Relaxed structures: Fm-3m LiI(110) on P-3m1 AgScSe2(10-10)

5 cells of LiI(110) on 5 of AgScSe2(10-10), with [1-1-2] along [1-21-3]; the film is strained by +4.8% and −3.0% in the plane and −0.2% along its normal. The learned potential PET-MAD placed the film on the substrate, for up to three pairs of terminations. DFT then relaxed up to 6 Å on each side of the interface, with the rest of the substrate held and the rest of the film rigid, and the same atoms of each slab alone.

The interface (35 Ag, 45 I, 45 Li, 35 Sc and 70 Se atoms), relaxed in r2SCAN+rVV10:
230
Lattice="3.8851 6.591 0 -15.5403 6.591 0 0 0 56" pbc="T T F"
Se -1.942 1.601 7.149
Se -13.597 8.192 7.149
Se -9.712 8.192 7.149
Se -5.827 8.192 7.149
Se -1.942 8.192 7.149
Sc -3.886 2.928 8.332
Sc -0.001 2.927 8.332
Sc -11.656 9.518 8.332
Sc -7.771 9.518 8.332
Sc -3.886 9.518 8.332
Ag -11.659 6.527 8.389
Ag -7.774 6.527 8.389
Ag -3.889 6.527 8.389
Ag -0.004 6.527 8.389
Ag -11.659 13.118 8.389
Se -9.715 4.685 9.244
Se -5.829 4.685 9.244
Se -1.944 4.685 9.244
Se 1.941 4.685 9.244
Se -9.715 11.276 9.244
Se -3.885 1.694 10.628
Se 0 1.694 10.628
Se -11.655 8.285 10.628
Se -7.77 8.285 10.628
Se -3.885 8.285 10.628
Sc -5.828 3.292 11.628
Sc -1.943 3.292 11.628
Sc 1.942 3.292 11.628
Ag -13.6 6.482 11.568
Ag -9.715 6.482 11.568
Ag -5.83 6.482 11.568
Ag -1.945 6.482 11.568
Ag 1.94 6.482 11.568
Sc -9.713 9.883 11.628
Sc -5.828 9.883 11.628
Se -7.77 4.833 12.741
Se -3.885 4.833 12.741
Se 0 4.833 12.741
Se -11.655 11.424 12.741
Se -7.77 11.424 12.741
Se -1.942 1.758 13.862
Se -13.598 8.349 13.862
Se -9.713 8.349 13.862
Se -5.828 8.349 13.862
Se -1.942 8.349 13.862
Ag 0 0 14.984
Sc -7.77 3.295 14.984
Sc -3.885 3.295 14.984
Sc 0 3.296 14.984
Ag -11.655 6.591 14.984
Ag -7.77 6.591 14.984
Ag -3.885 6.591 14.984
Ag 0 6.591 14.984
Sc -11.655 9.886 14.984
Sc -7.77 9.886 14.984
Se -9.713 4.833 16.105
Se -5.828 4.833 16.105
Se -1.942 4.833 16.105
Se 1.942 4.833 16.105
Se -9.713 11.424 16.105
Se -3.885 1.758 17.227
Se 0 1.758 17.227
Se -11.655 8.349 17.227
Se -7.77 8.349 17.227
Se -3.885 8.349 17.227
Sc -5.828 3.295 18.348
Sc -1.942 3.295 18.348
Sc 1.943 3.295 18.348
Ag -13.598 6.591 18.348
Ag -9.713 6.591 18.348
Ag -5.828 6.591 18.348
Ag -1.943 6.591 18.348
Ag 1.942 6.591 18.348
Sc -9.713 9.886 18.348
Sc -5.828 9.886 18.348
Se -7.77 4.833 19.47
Se -3.885 4.833 19.47
Se 0 4.833 19.47
Se -11.655 11.424 19.47
Se -7.77 11.424 19.47
Se -1.942 1.758 20.591
Se -13.598 8.349 20.591
Se -9.713 8.349 20.591
Se -5.828 8.349 20.591
Se -1.942 8.349 20.591
Ag 0 0 21.713
Sc -7.77 3.295 21.713
Sc -3.885 3.295 21.713
Sc 0 3.296 21.713
Ag -11.655 6.591 21.713
Ag -7.77 6.591 21.713
Ag -3.885 6.591 21.713
Ag 0 6.591 21.713
Sc -11.655 9.886 21.713
Sc -7.77 9.886 21.713
Se -9.713 4.833 22.834
Se -5.828 4.833 22.834
Se -1.942 4.833 22.834
Se 1.942 4.833 22.834
Se -9.713 11.424 22.834
Se -3.885 1.758 23.956
Se 0 1.758 23.956
Se -11.655 8.349 23.956
Se -7.77 8.349 23.956
Se -3.885 8.349 23.956
Sc -1.963 3.308 25.037
Sc -13.589 9.877 25.037
Sc -5.814 3.311 25.065
Ag -9.751 6.664 25.141
Ag -5.789 6.659 25.149
Ag 1.998 6.657 25.111
Sc -9.696 9.903 25.069
Sc -5.841 9.899 25.066
Ag -13.58 6.641 25.168
Ag -2.017 6.687 25.172
Se -0.013 4.922 25.995
Se -7.768 4.913 26.096
Se -11.659 11.423 26.113
Se -3.881 4.851 26.171
Se -7.758 11.466 26.163
Se -1.923 1.862 27.35
Se -13.617 8.415 27.377
Se -5.78 8.433 27.381
Se -9.714 8.489 27.365
Se -1.966 8.476 27.422
Sc -0.022 3.585 28.196
Ag -0.011 0.063 28.267
Sc -7.784 3.571 28.324
Ag -0.109 6.691 28.288
Ag -7.878 6.615 28.401
Sc -11.699 10.056 28.417
Sc -3.832 3.51 28.503
Ag -3.878 6.636 28.466
Sc -7.696 10.089 28.46
Ag -11.392 6.643 28.555
Se 1.883 4.957 29.302
Se -9.737 11.6 29.529
Se -9.644 4.846 29.649
Se -5.826 4.885 29.572
Se -1.834 4.955 29.584
I -7.758 8.36 30.801
I -3.434 1.841 30.926
I -11.83 8.434 31.058
Li 0.386 5.613 31.248
Li -13.811 6.555 31.621
Li -9.665 10.102 31.572
Li -6.376 6.005 31.772
I -4.046 7.612 31.988
I 3.1 5.844 32.518
Li -1.568 8.361 32.602
Li -3.373 5.585 33.939
I -8.793 11.624 33.904
I -5.767 4.046 34.002
I 0.983 2.468 34.204
I -0.631 6.258 34.177
Li -5.107 8.741 34.308
Li -1.452 1.059 34.446
I -7.64 7.52 34.403
Li -12.177 10.446 34.365
Li -10.231 6.348 34.463
Li -13.783 7.097 36.147
I -9.44 4.283 36.231
I -11.062 8.386 36.221
Li -8.316 9.657 36.232
I -2.52 2.999 36.272
Li 0.169 4.28 36.263
Li -6.711 5.666 36.318
I -3.974 7.081 36.328
Li -1.222 8.3 36.321
I 3.004 5.699 36.462
Li -1.689 1.078 38.412
I 1.03 2.396 38.412
I -5.963 3.715 38.412
Li -3.243 5.033 38.412
Li -10.236 6.351 38.412
I -0.524 6.351 38.412
I -7.517 7.669 38.412
Li -4.797 8.987 38.412
Li -11.79 10.306 38.412
I -9.071 11.624 38.412
I -2.466 3.055 40.519
I -9.459 4.374 40.519
Li 0.253 4.374 40.519
Li -6.74 5.692 40.519
I 2.973 5.692 40.519
Li -13.733 7.01 40.519
I -4.02 7.01 40.519
I -11.013 8.328 40.519
Li -1.301 8.328 40.519
Li -8.294 9.646 40.519
Li -1.689 1.078 42.625
I 1.03 2.396 42.625
I -5.963 3.715 42.625
Li -3.243 5.033 42.625
Li -10.236 6.351 42.625
I -0.524 6.351 42.625
I -7.517 7.669 42.625
Li -4.797 8.987 42.625
Li -11.79 10.306 42.625
I -9.071 11.624 42.625
Li 0.235 4.374 44.613
Li -6.758 5.693 44.613
Li -13.751 7.011 44.613
Li -1.319 8.329 44.613
Li -8.312 9.647 44.613
I -2.477 3.05 44.699
I -9.47 4.368 44.699
I 2.962 5.686 44.699
I -4.031 7.004 44.699
I -11.024 8.322 44.699
I 1.021 2.398 46.742
I -5.972 3.716 46.742
I -0.533 6.352 46.742
I -7.526 7.67 46.742
I -9.08 11.625 46.742
Li -1.69 1.086 47.028
Li -3.244 5.041 47.028
Li -10.237 6.359 47.028
Li -4.798 8.995 47.028
Li -11.791 10.313 47.028
Li 0.271 4.386 48.515
Li -6.723 5.704 48.515
Li -13.716 7.022 48.515
Li -1.284 8.341 48.515
Li -8.277 9.659 48.515
I -2.452 3.064 48.943
I -9.445 4.382 48.943
I 2.987 5.7 48.943
I -4.006 7.019 48.943
I -10.999 8.337 48.943

The strained slab of Fm-3m LiI(110) alone (45 I and 45 Li atoms), relaxed in r2SCAN+rVV10:
90
Lattice="3.8851 6.591 0 -15.5403 6.591 0 0 0 30.24" pbc="T T F"
I -2.461 3.039 6.696
I -9.435 4.369 6.71
I 2.959 5.653 6.69
I -3.997 6.99 6.716
I -10.958 8.329 6.716
Li 0.339 4.409 7.131
Li -6.673 5.717 7.141
Li -13.548 7.082 7.146
Li -1.238 8.35 7.126
Li -8.237 9.668 7.135
Li -1.671 1.044 8.569
Li -3.215 4.992 8.63
Li -10.201 6.323 8.636
Li -4.765 8.969 8.607
Li -11.786 10.314 8.623
I 1.029 2.387 8.884
I -5.952 3.712 8.9
I -0.512 6.354 8.9
I -7.492 7.677 8.903
I -9.061 11.629 8.888
I -2.454 3.078 10.946
I 2.984 5.691 10.942
I -11.003 8.34 10.944
I -9.447 4.387 10.951
Li 0.258 4.389 11.025
Li -6.729 5.708 11.031
Li -13.719 7.033 11.045
I -4.004 7.025 10.954
Li -1.3 8.334 11.042
Li -8.28 9.654 11.034
Li -1.675 1.088 13.02
I 1.045 2.406 13.02
I -5.948 3.724 13.02
Li -3.229 5.043 13.02
Li -10.222 6.361 13.02
I -0.509 6.361 13.02
I -7.502 7.679 13.02
Li -4.783 8.997 13.02
Li -11.776 10.316 13.02
I -9.056 11.634 13.02
I -2.452 3.065 15.126
I -9.445 4.384 15.126
Li 0.268 4.384 15.126
Li -6.725 5.702 15.126
I 2.987 5.702 15.126
Li -13.718 7.02 15.126
I -4.006 7.02 15.126
I -10.999 8.338 15.126
Li -1.286 8.338 15.126
Li -8.279 9.656 15.126
Li -1.675 1.088 17.232
I 1.045 2.406 17.232
I -5.948 3.724 17.232
Li -3.229 5.043 17.232
Li -10.222 6.361 17.232
I -0.509 6.361 17.232
I -7.502 7.679 17.232
Li -4.783 8.997 17.232
Li -11.776 10.316 17.232
I -9.056 11.634 17.232
Li 0.25 4.384 19.22
Li -6.743 5.703 19.22
Li -13.736 7.021 19.22
Li -1.304 8.339 19.22
Li -8.297 9.657 19.22
I -2.463 3.059 19.306
I -9.456 4.378 19.306
I 2.976 5.696 19.306
I -4.017 7.014 19.306
I -11.01 8.332 19.306
I 1.036 2.408 21.35
I -5.957 3.726 21.35
I -0.518 6.362 21.35
I -7.511 7.68 21.35
I -9.066 11.635 21.35
Li -1.675 1.096 21.635
Li -3.229 5.051 21.635
Li -10.222 6.369 21.635
Li -4.783 9.005 21.635
Li -11.777 10.323 21.635
Li 0.285 4.396 23.122
Li -6.708 5.714 23.122
Li -13.701 7.032 23.122
Li -1.269 8.35 23.122
Li -8.262 9.669 23.122
I -2.438 3.074 23.551
I -9.431 4.392 23.551
I 3.001 5.71 23.551
I -3.992 7.029 23.551
I -10.985 8.347 23.551
